Relaxed structures: amorphous Al0.5Er0.5O1.09N0.27 on GaN

The learned potential PET-MAD made the insulator by melting and quenching. DFT then relaxed each cell, the stacks only partly.

A periodic stack with two interfaces, and hydrogen caps where the channel is cut (Al25Er25Ga120H18N136O60), relaxed in r2SCAN:
384
Lattice="9.5674 5.5237 0 -9.5674 5.5237 0 0 0 47.0885" pbc="T T T"
Ga -3.201 5.567 0.143
Ga 6.384 5.565 0.142
Ga 1.559 8.359 0.114
N 3.209 7.398 0.541
N 0.036 1.908 0.605
N 1.578 4.641 0.6
N -7.952 4.677 0.621
N 4.73 4.655 0.623
N -6.352 7.365 0.591
N -0.031 7.399 0.607
N -3.163 1.894 0.663
N -4.797 4.627 0.683
N -1.59 4.618 0.654
N 8.004 4.638 0.661
N -3.185 7.432 0.656
Ga -3.184 1.857 2.606
Ga 0.006 1.853 2.568
Ga -7.963 4.626 2.578
Ga -4.797 4.606 2.602
Ga -1.589 4.599 2.596
Ga 1.595 4.608 2.564
Ga 4.765 4.607 2.579
Ga -6.373 7.357 2.554
Ga -3.188 7.384 2.596
Ga -0.015 7.367 2.578
Ga 3.2 7.361 2.559
Ga -1.582 10.124 2.596
N 0 0 3.237
N -4.784 2.762 3.237
N -1.595 2.762 3.237
N 1.595 2.762 3.237
N 4.784 2.762 3.237
N -6.378 5.524 3.237
N -3.189 5.524 3.237
N 0 5.524 3.237
N 3.189 5.524 3.237
N 6.378 5.524 3.237
N -1.595 8.286 3.237
N 1.595 8.286 3.237
Ga 0 0 5.194
Ga -4.784 2.762 5.194
Ga -1.595 2.762 5.194
Ga 1.595 2.762 5.194
Ga 4.784 2.762 5.194
Ga -6.378 5.524 5.194
Ga -3.189 5.524 5.194
Ga 0 5.524 5.194
Ga 3.189 5.524 5.194
Ga 6.378 5.524 5.194
Ga -1.595 8.286 5.194
Ga 1.595 8.286 5.194
N -3.189 1.841 5.835
N 0 1.841 5.835
N 3.189 1.841 5.835
N -7.973 4.603 5.835
N -4.784 4.603 5.835
N -1.595 4.603 5.835
N 1.595 4.603 5.835
N 4.784 4.603 5.835
N 7.973 4.603 5.835
N -3.189 7.365 5.835
N 0 7.365 5.835
N 3.189 7.365 5.835
Ga -3.189 1.841 7.792
Ga 0 1.841 7.792
Ga 3.189 1.841 7.792
Ga -7.973 4.603 7.792
Ga -4.784 4.603 7.792
Ga -1.595 4.603 7.792
Ga 1.595 4.603 7.792
Ga 4.784 4.603 7.792
Ga 7.973 4.603 7.792
Ga -3.189 7.365 7.792
Ga 0 7.365 7.792
Ga 3.189 7.365 7.792
N 0 0 8.432
N -4.784 2.762 8.432
N -1.595 2.762 8.432
N 1.595 2.762 8.432
N 4.784 2.762 8.432
N -6.378 5.524 8.432
N -3.189 5.524 8.432
N 0 5.524 8.432
N 3.189 5.524 8.432
N 6.378 5.524 8.432
N -1.595 8.286 8.432
N 1.595 8.286 8.432
Ga 0 0 10.389
Ga -4.784 2.762 10.389
Ga -1.595 2.762 10.389
Ga 1.595 2.762 10.389
Ga 4.784 2.762 10.389
Ga -6.378 5.524 10.389
Ga -3.189 5.524 10.389
Ga 0 5.524 10.389
Ga 3.189 5.524 10.389
Ga 6.378 5.524 10.389
Ga -1.595 8.286 10.389
Ga 1.595 8.286 10.389
N -3.189 1.841 11.029
N 0 1.841 11.029
N 3.189 1.841 11.029
N -7.973 4.603 11.029
N -4.784 4.603 11.029
N -1.595 4.603 11.029
N 1.595 4.603 11.029
N 4.784 4.603 11.029
N 7.973 4.603 11.029
N -3.189 7.365 11.029
N 0 7.365 11.029
N 3.189 7.365 11.029
H -3.189 1.841 12.049
H 0 1.841 12.049
H 3.189 1.841 12.049
H -7.973 4.603 12.049
H -1.595 4.603 12.049
H 4.784 4.603 12.049
H -3.189 7.365 12.049
H 0 7.365 12.049
H 3.189 7.365 12.049
H -3.189 1.841 16.009
H 0 1.841 16.009
H 3.189 1.841 16.009
H -7.973 4.603 16.009
H -1.595 4.603 16.009
H 4.784 4.603 16.009
H -3.189 7.365 16.009
H 0 7.365 16.009
H 3.189 7.365 16.009
N -3.189 1.841 17.029
N 0 1.841 17.029
N 3.189 1.841 17.029
N -7.973 4.603 17.029
N -4.784 4.603 17.029
N -1.595 4.603 17.029
N 1.595 4.603 17.029
N 4.784 4.603 17.029
N 7.973 4.603 17.029
N -3.189 7.365 17.029
N 0 7.365 17.029
N 3.189 7.365 17.029
Ga 0 0 17.669
Ga -4.784 2.762 17.669
Ga -1.595 2.762 17.669
Ga 1.595 2.762 17.669
Ga 4.784 2.762 17.669
Ga -6.378 5.524 17.669
Ga -3.189 5.524 17.669
Ga 0 5.524 17.669
Ga 3.189 5.524 17.669
Ga 6.378 5.524 17.669
Ga -1.595 8.286 17.669
Ga 1.595 8.286 17.669
N 0 0 19.626
N -4.784 2.762 19.626
N -1.595 2.762 19.626
N 1.595 2.762 19.626
N 4.784 2.762 19.626
N -6.378 5.524 19.626
N -3.189 5.524 19.626
N 0 5.524 19.626
N 3.189 5.524 19.626
N 6.378 5.524 19.626
N -1.595 8.286 19.626
N 1.595 8.286 19.626
Ga -3.189 1.841 20.266
Ga 0 1.841 20.266
Ga 3.189 1.841 20.266
Ga -7.973 4.603 20.266
Ga -4.784 4.603 20.266
Ga -1.595 4.603 20.266
Ga 1.595 4.603 20.266
Ga 4.784 4.603 20.266
Ga 7.973 4.603 20.266
Ga -3.189 7.365 20.266
Ga 0 7.365 20.266
Ga 3.189 7.365 20.266
N -3.189 1.841 22.223
N 0 1.841 22.223
N 3.189 1.841 22.223
N -7.973 4.603 22.223
N -4.784 4.603 22.223
N -1.595 4.603 22.223
N 1.595 4.603 22.223
N 4.784 4.603 22.223
N 7.973 4.603 22.223
N -3.189 7.365 22.223
N 0 7.365 22.223
N 3.189 7.365 22.223
Ga 0 0 22.863
Ga -4.784 2.762 22.863
Ga -1.595 2.762 22.863
Ga 1.595 2.762 22.863
Ga 4.784 2.762 22.863
Ga -6.378 5.524 22.863
Ga -3.189 5.524 22.863
Ga 0 5.524 22.863
Ga 3.189 5.524 22.863
Ga 6.378 5.524 22.863
Ga -1.595 8.286 22.863
Ga 1.595 8.286 22.863
N 0 0 24.82
N -4.784 2.762 24.82
N -1.595 2.762 24.82
N 1.595 2.762 24.82
N 4.784 2.762 24.82
N -6.378 5.524 24.82
N -3.189 5.524 24.82
N 0 5.524 24.82
N 3.189 5.524 24.82
N 6.378 5.524 24.82
N -1.595 8.286 24.82
N 1.595 8.286 24.82
Ga 3.2 7.35 25.448
Ga -0.015 7.367 25.442
Ga 1.599 10.121 25.439
Ga -3.184 1.848 25.53
Ga -0.011 1.843 25.494
Ga 3.19 1.841 25.463
Ga -4.774 4.591 25.474
Ga -1.612 4.601 25.471
Ga 1.593 4.591 25.465
Ga 4.783 4.619 25.47
Ga -3.172 7.347 25.488
Ga -1.608 10.118 25.524
N -4.794 4.524 27.412
N 1.545 4.504 27.4
N -1.647 4.591 27.39
N 4.788 4.633 27.409
N -6.356 7.337 27.438
N -3.15 7.305 27.422
N 3.194 7.274 27.366
N -0.033 7.36 27.372
N 1.611 10.068 27.392
N -0.028 1.777 27.488
N -3.173 1.853 27.545
N -1.617 10.104 27.609
Ga -0.042 5.501 27.939
Ga 1.604 8.169 27.905
Ga -4.729 8.297 27.949
Ga -6.339 5.481 28.01
Ga 0.057 10.975 28.034
Ga 1.594 2.674 28.081
Ga 3.126 5.439 28.127
Ga 4.716 8.226 28.118
Ga -1.566 2.827 28.205
Ga -3.24 5.457 28.172
Ga 6.318 5.549 28.184
Ga -1.585 8.199 28.241
O -0.062 5.638 29.74
O -4.33 8.505 29.706
O -6.46 5.234 29.837
O 1.704 8.038 29.775
O 1.482 2.373 29.952
O -1.356 3.282 29.983
N 2.919 5.277 29.958
O 4.433 7.971 29.957
N -3.473 5.503 30.066
O 0.502 10.632 30.058
O 6.279 5.763 30.232
N -1.555 8.112 30.212
Al 1.95 9.601 30.456
Al -3.304 7.312 30.572
Al 2.814 6.932 30.855
Er 1.033 4.233 30.981
Al -2.291 4.391 31.027
Al -0.396 6.815 30.98
Al 1.079 1.073 31.065
Er 8.028 4.723 31.062
Er 4.394 4.329 31.237
Al 5.521 7.248 31.155
Er -5.235 5.354 31.653
O -0.522 1.025 31.819
O 1.235 6.514 31.858
N -1.586 5.906 32.124
N -4.369 7.48 32.133
O 2.523 9.237 32.05
N -3.042 2.922 32.194
O -7.246 6.315 32.294
N 4.192 6.543 32.281
O 2.636 3.921 32.438
Al -1.404 2.164 32.84
O -0.315 3.539 32.955
O -1.999 9.577 33.028
Er -2.733 7.483 33.545
Al -0.907 5.072 33.585
Er 2.411 5.81 33.705
Er 3.451 2.289 33.77
Er -7.481 4.624 34.031
O -5.182 4.696 34.013
Er 4.967 8.072 34.053
O -1.499 1.175 34.349
Al 8.047 4.882 34.542
O 0.4 5.653 34.628
O -2.238 5.4 34.835
O 3.611 4.287 34.853
O -4.305 7.131 34.879
O -7.461 6.62 34.98
O 2.927 7.668 34.951
N 0.12 9.89 35.227
Al -4.035 5.379 35.414
O 6.756 4.471 35.688
Al 5.002 4.683 35.79
Er 0.26 1.378 35.928
O -3.864 3.541 35.972
O 4.962 6.493 36.043
Er -0.674 5.303 36.441
Al 3.203 7.283 36.706
Al 0.256 8.845 36.746
N 0.286 3.399 36.962
Al -3.69 2.186 37.07
O -4.39 5.951 37.132
O 4.841 3.708 37.249
O -0.462 7.255 37.303
O 2.009 8.602 37.322
O 1.332 0.791 37.737
O -2.221 1.551 37.733
Er 2.372 3.556 37.73
O 2.834 5.78 37.718
Al -4.327 7.589 37.933
Er 6.869 4.585 38.056
O -0.523 9.792 38.073
Er -6.18 5.346 38.222
O 4.415 7.729 38.209
O -5.997 7.483 38.634
Er -0.743 2.941 38.879
Al -9.133 5.429 38.925
Al -1.289 6.956 38.987
N -2.875 7.978 38.99
Al 4.039 6.142 39.11
N -1.411 5.041 39.385
Er 1.867 8.185 39.508
O 5.405 5.182 39.602
O 1.39 3.401 39.717
O -7.767 4.78 39.82
O -0.525 0.871 40.005
O -5.249 5.587 40.176
N 0.074 7.354 40.195
O 2.828 6.421 40.356
Er 2.641 1.546 40.751
Er 0.967 5.269 40.791
Er -3.281 5.533 40.948
Er 5.758 3.504 41.211
Al -0.386 0.416 41.701
Al -0.73 7.931 41.702
O 3.842 2.849 41.849
N -2.451 7.356 41.995
O -0.516 9.704 42.086
O 1.158 1.057 42.303
O -1.458 1.366 42.696
O 1.319 4.586 42.837
O -3.65 4.775 42.966
O 5.651 4.599 43.09
O 0.241 7.167 43.103
Er 3.368 3.806 43.8
Er -1.989 6.417 44.029
Er 6.49 7.13 44.044
Er 0.256 1.999 44.115
Al 1.095 5.838 44.082
Er 0.114 9.327 44.197
Al -4.572 4.676 44.514
Al 6.313 3.958 44.606
N 2.823 5.822 44.93
N -4.754 2.852 45.068
O -6.055 5.415 45.108
Al 3.215 7.577 45.051
N -1.752 8.473 45.051
O 0.141 0.145 45.224
O -1.58 2.601 45.197
O 1.87 2.915 45.187
O 4.878 3.117 45.238
O -0.225 5.572 45.202
O 1.704 8.396 45.298
O -3.299 5.517 45.424
O 6.45 5.534 45.401
Ga -6.337 5.54 46.908
Ga 3.13 5.526 46.937
Ga -1.578 2.799 47.04
Ga 1.66 2.8 47.031
Ga -1.626 8.344 46.98
Ga 0.009 0.071 47.083
Ga -4.697 2.842 47.06
Ga 4.785 2.793 47.067
Ga -0.035 5.543 47.056

A periodic stack with two interfaces, and hydrogen caps where the channel is cut (Al25Er25Ga120H18N136O60), relaxed in r2SCAN:
384
Lattice="9.5674 5.5237 0 -9.5674 5.5237 0 0 0 46.7737" pbc="T T T"
Ga -4.724 2.744 0.004
Ga 1.54 2.786 0.006
Ga -0.02 5.549 0.002
Ga 1.619 8.266 0.029
Ga -0.013 11.008 0.021
Ga -1.577 2.717 0.094
Ga 4.742 2.737 0.061
Ga -6.385 5.496 0.082
N -3.195 7.322 0.544
N -4.771 4.613 0.632
N -1.592 4.582 0.635
N 1.605 4.638 0.603
N 4.762 4.614 0.566
N -0.02 7.4 0.589
N 3.209 7.36 0.646
N -1.606 10.089 0.623
N 0.004 1.804 0.68
N 3.143 1.83 0.665
N 6.412 7.318 0.688
N 1.589 10.104 0.664
Ga -3.179 7.356 2.54
Ga 0.001 1.834 2.615
Ga 3.18 1.841 2.609
Ga -4.774 4.607 2.586
Ga -1.598 4.604 2.589
Ga 1.601 4.614 2.571
Ga 4.779 4.616 2.559
Ga -0.01 7.379 2.559
Ga 3.192 7.361 2.588
Ga 6.383 7.352 2.609
Ga -1.6 10.116 2.564
Ga 1.59 10.123 2.61
N 0 0 3.237
N -4.784 2.762 3.237
N -1.595 2.762 3.237
N 1.595 2.762 3.237
N 4.784 2.762 3.237
N -6.378 5.524 3.237
N -3.189 5.524 3.237
N 0 5.524 3.237
N 3.189 5.524 3.237
N 6.378 5.524 3.237
N -1.595 8.286 3.237
N 1.595 8.286 3.237
Ga 0 0 5.194
Ga -4.784 2.762 5.194
Ga -1.595 2.762 5.194
Ga 1.595 2.762 5.194
Ga 4.784 2.762 5.194
Ga -6.378 5.524 5.194
Ga -3.189 5.524 5.194
Ga 0 5.524 5.194
Ga 3.189 5.524 5.194
Ga 6.378 5.524 5.194
Ga -1.595 8.286 5.194
Ga 1.595 8.286 5.194
N -3.189 1.841 5.835
N 0 1.841 5.835
N 3.189 1.841 5.835
N -7.973 4.603 5.835
N -4.784 4.603 5.835
N -1.595 4.603 5.835
N 1.595 4.603 5.835
N 4.784 4.603 5.835
N 7.973 4.603 5.835
N -3.189 7.365 5.835
N 0 7.365 5.835
N 3.189 7.365 5.835
Ga -3.189 1.841 7.792
Ga 0 1.841 7.792
Ga 3.189 1.841 7.792
Ga -7.973 4.603 7.792
Ga -4.784 4.603 7.792
Ga -1.595 4.603 7.792
Ga 1.595 4.603 7.792
Ga 4.784 4.603 7.792
Ga 7.973 4.603 7.792
Ga -3.189 7.365 7.792
Ga 0 7.365 7.792
Ga 3.189 7.365 7.792
N 0 0 8.432
N -4.784 2.762 8.432
N -1.595 2.762 8.432
N 1.595 2.762 8.432
N 4.784 2.762 8.432
N -6.378 5.524 8.432
N -3.189 5.524 8.432
N 0 5.524 8.432
N 3.189 5.524 8.432
N 6.378 5.524 8.432
N -1.595 8.286 8.432
N 1.595 8.286 8.432
Ga 0 0 10.389
Ga -4.784 2.762 10.389
Ga -1.595 2.762 10.389
Ga 1.595 2.762 10.389
Ga 4.784 2.762 10.389
Ga -6.378 5.524 10.389
Ga -3.189 5.524 10.389
Ga 0 5.524 10.389
Ga 3.189 5.524 10.389
Ga 6.378 5.524 10.389
Ga -1.595 8.286 10.389
Ga 1.595 8.286 10.389
N -3.189 1.841 11.029
N 0 1.841 11.029
N 3.189 1.841 11.029
N -7.973 4.603 11.029
N -4.784 4.603 11.029
N -1.595 4.603 11.029
N 1.595 4.603 11.029
N 4.784 4.603 11.029
N 7.973 4.603 11.029
N -3.189 7.365 11.029
N 0 7.365 11.029
N 3.189 7.365 11.029
H -3.189 1.841 12.049
H 0 1.841 12.049
H 3.189 1.841 12.049
H -7.973 4.603 12.049
H -1.595 4.603 12.049
H 4.784 4.603 12.049
H -3.189 7.365 12.049
H 0 7.365 12.049
H 3.189 7.365 12.049
H -3.189 1.841 16.009
H 0 1.841 16.009
H 3.189 1.841 16.009
H -7.973 4.603 16.009
H -1.595 4.603 16.009
H 4.784 4.603 16.009
H -3.189 7.365 16.009
H 0 7.365 16.009
H 3.189 7.365 16.009
N -3.189 1.841 17.029
N 0 1.841 17.029
N 3.189 1.841 17.029
N -7.973 4.603 17.029
N -4.784 4.603 17.029
N -1.595 4.603 17.029
N 1.595 4.603 17.029
N 4.784 4.603 17.029
N 7.973 4.603 17.029
N -3.189 7.365 17.029
N 0 7.365 17.029
N 3.189 7.365 17.029
Ga 0 0 17.669
Ga -4.784 2.762 17.669
Ga -1.595 2.762 17.669
Ga 1.595 2.762 17.669
Ga 4.784 2.762 17.669
Ga -6.378 5.524 17.669
Ga -3.189 5.524 17.669
Ga 0 5.524 17.669
Ga 3.189 5.524 17.669
Ga 6.378 5.524 17.669
Ga -1.595 8.286 17.669
Ga 1.595 8.286 17.669
N 0 0 19.626
N -4.784 2.762 19.626
N -1.595 2.762 19.626
N 1.595 2.762 19.626
N 4.784 2.762 19.626
N -6.378 5.524 19.626
N -3.189 5.524 19.626
N 0 5.524 19.626
N 3.189 5.524 19.626
N 6.378 5.524 19.626
N -1.595 8.286 19.626
N 1.595 8.286 19.626
Ga -3.189 1.841 20.266
Ga 0 1.841 20.266
Ga 3.189 1.841 20.266
Ga -7.973 4.603 20.266
Ga -4.784 4.603 20.266
Ga -1.595 4.603 20.266
Ga 1.595 4.603 20.266
Ga 4.784 4.603 20.266
Ga 7.973 4.603 20.266
Ga -3.189 7.365 20.266
Ga 0 7.365 20.266
Ga 3.189 7.365 20.266
N -3.189 1.841 22.223
N 0 1.841 22.223
N 3.189 1.841 22.223
N -7.973 4.603 22.223
N -4.784 4.603 22.223
N -1.595 4.603 22.223
N 1.595 4.603 22.223
N 4.784 4.603 22.223
N 7.973 4.603 22.223
N -3.189 7.365 22.223
N 0 7.365 22.223
N 3.189 7.365 22.223
Ga 0 0 22.863
Ga -4.784 2.762 22.863
Ga -1.595 2.762 22.863
Ga 1.595 2.762 22.863
Ga 4.784 2.762 22.863
Ga -6.378 5.524 22.863
Ga -3.189 5.524 22.863
Ga 0 5.524 22.863
Ga 3.189 5.524 22.863
Ga 6.378 5.524 22.863
Ga -1.595 8.286 22.863
Ga 1.595 8.286 22.863
N 0 0 24.82
N -4.784 2.762 24.82
N -1.595 2.762 24.82
N 1.595 2.762 24.82
N 4.784 2.762 24.82
N -6.378 5.524 24.82
N -3.189 5.524 24.82
N 0 5.524 24.82
N 3.189 5.524 24.82
N 6.378 5.524 24.82
N -1.595 8.286 24.82
N 1.595 8.286 24.82
Ga -3.195 1.844 25.446
Ga 1.595 4.599 25.434
Ga 4.784 4.597 25.436
Ga 0.003 1.837 25.482
Ga -4.777 4.619 25.46
Ga -1.595 4.597 25.476
Ga -6.37 7.367 25.479
Ga -3.191 7.36 25.492
Ga 0.003 7.369 25.489
Ga 3.181 7.382 25.48
Ga -1.585 10.128 25.502
Ga 1.594 10.122 25.515
N 0.01 1.839 27.443
N 3.216 1.863 27.41
N 1.612 4.611 27.364
N 4.79 4.606 27.355
N -4.732 4.662 27.393
N 3.177 7.419 27.448
N 6.345 7.37 27.381
N -1.569 4.559 27.455
N -3.173 7.342 27.459
N -0.012 7.349 27.459
N -1.578 10.131 27.517
N 1.595 10.114 27.483
Ga 3.215 5.533 27.941
Ga -4.792 2.846 27.997
Ga 1.629 2.784 28.028
Ga 0.032 5.482 28.016
Ga 6.341 5.526 28.003
Ga -1.618 2.698 28.051
Ga 4.806 2.796 28.129
Ga -6.347 5.544 28.098
Ga -3.128 5.506 28.121
Ga -1.608 8.264 28.095
Ga -9.522 5.549 28.181
Ga 1.565 8.285 28.223
O -4.491 3.153 29.843
O 3.111 5.571 29.773
O -1.801 2.362 29.898
O 1.672 2.78 29.863
O 0.182 5.368 29.919
N -6.179 5.503 29.943
O 6.14 5.765 29.856
N 4.953 3.05 29.969
O -1.707 8.163 30.039
O 0.096 0.12 30.06
O -2.842 5.39 30.055
N 1.347 8.058 30.141
Al 6.121 7.449 30.509
Al 1.723 6.281 30.555
Al -4.696 4.795 30.808
Er 3.333 1.933 30.922
Al -1.276 5.254 31.022
Al -3.309 7.853 31.035
Al -0.259 7.992 31.064
Er 0.039 2.228 31.15
Er 4.549 4.904 31.279
Er -7.677 4.584 31.36
Er 7.832 5.131 31.35
O -4.204 6.443 31.903
O -0.551 6.553 32.05
O -1.257 3.865 32.088
O 2.382 6.188 32.212
N 5.636 6.91 32.227
N -3.077 9.203 32.248
O -0.104 9.336 32.189
N -5.667 4.139 32.321
O 1.765 1.391 32.377
O -1.024 1.067 32.674
O 3.608 3.343 32.952
Er 3.712 7.648 33.238
Er -2.359 2.522 33.392
Al 2.248 2.415 33.768
Er -4.829 5.472 33.834
Er 1.01 5.882 33.926
Er 5.549 3.595 34.111
O 1.075 3.673 34.346
Er -0.351 9.076 34.346
O 1.764 8.683 34.353
O -3.675 3.855 34.801
O -3.937 7.179 35.007
N -6.795 6.784 35.149
O -0.386 7.053 35.085
N 3.032 6.514 35.162
O 7.155 4.555 35.333
O -1.716 2.11 35.549
O 0.124 10.799 35.687
Al 2.287 8.139 35.996
Al 8.075 5.92 36.058
Al -5.328 7.362 36.05
Al -2.781 3.448 36.294
O 4.329 3.645 36.26
Er 0.335 3.274 36.359
Al 3.44 5.256 36.416
Al -7.851 5.756 36.367
O -6.82 4.275 36.799
O -1.427 4.495 36.755
O 1.958 4.511 37.205
Er -0.722 6.669 37.268
O 1.355 7.437 37.319
Er 6.306 4.013 37.466
N 0.975 1.511 37.74
O -3.842 3.013 37.685
O 4.561 5.879 37.661
O -5.246 6.756 37.681
N 7.452 5.984 37.805
O -1.647 8.36 38.118
Al 5.87 6.854 38.377
Er 2.864 2.727 38.516
Er -5.224 4.73 38.566
Al -0.582 1.023 38.744
Er 1.975 6.152 38.925
N -0.136 5.805 39.321
O 5.881 3.755 39.578
O 3.153 4.528 39.727
O -1.209 2.327 39.817
O -3.594 4.776 40.049
O 9.239 5.397 40.109
O 5.602 6.421 40.164
O -6.366 7.109 40.248
Er -1.621 9.131 40.239
O -6.32 4.306 40.43
Er -1.446 4.368 40.355
Al 4.747 4.812 40.378
O 1.635 7.388 40.778
Al 0.097 6.543 41.039
Er -8.174 6.207 41.286
Al 2.406 8.727 41.531
Er -2.12 1.327 41.572
O -1.135 7.649 41.618
Al -5.439 7.67 41.636
O 4.517 3.884 41.912
Er -4.55 4.6 41.9
N -0.17 5.146 42.184
O 7.445 4.799 42.443
O -4.082 6.779 42.37
O -0.166 1.615 42.528
O -2.87 3.283 42.487
O 1.53 9.95 42.524
O 3.649 8.218 42.61
O 2.796 1.705 42.709
Er -1.599 6.406 43.538
Er 5.758 3.586 43.664
Er 1.341 4.741 43.735
Al -1.446 10.145 44.148
Al -0.053 1.767 44.274
Al -2.998 3.343 44.296
Al 3.508 7.622 44.268
Al 1.604 10.102 44.291
Al 2.93 1.807 44.426
N -1.769 8.37 44.632
O 3.029 5.913 44.74
O -2.946 5.087 44.795
N 0.045 10.992 44.836
N 1.409 2.739 44.872
O 6.552 5.256 44.875
O -0.052 5.672 44.949
O 2.005 8.504 44.941
O -1.518 2.558 44.956
N -4.518 2.66 44.956
O 4.368 2.653 44.989
O -6.654 5.63 44.959
Ga -1.624 8.281 46.547
Ga -3.179 5.462 46.657
Ga 6.392 5.516 46.708
Ga 3.183 5.57 46.66
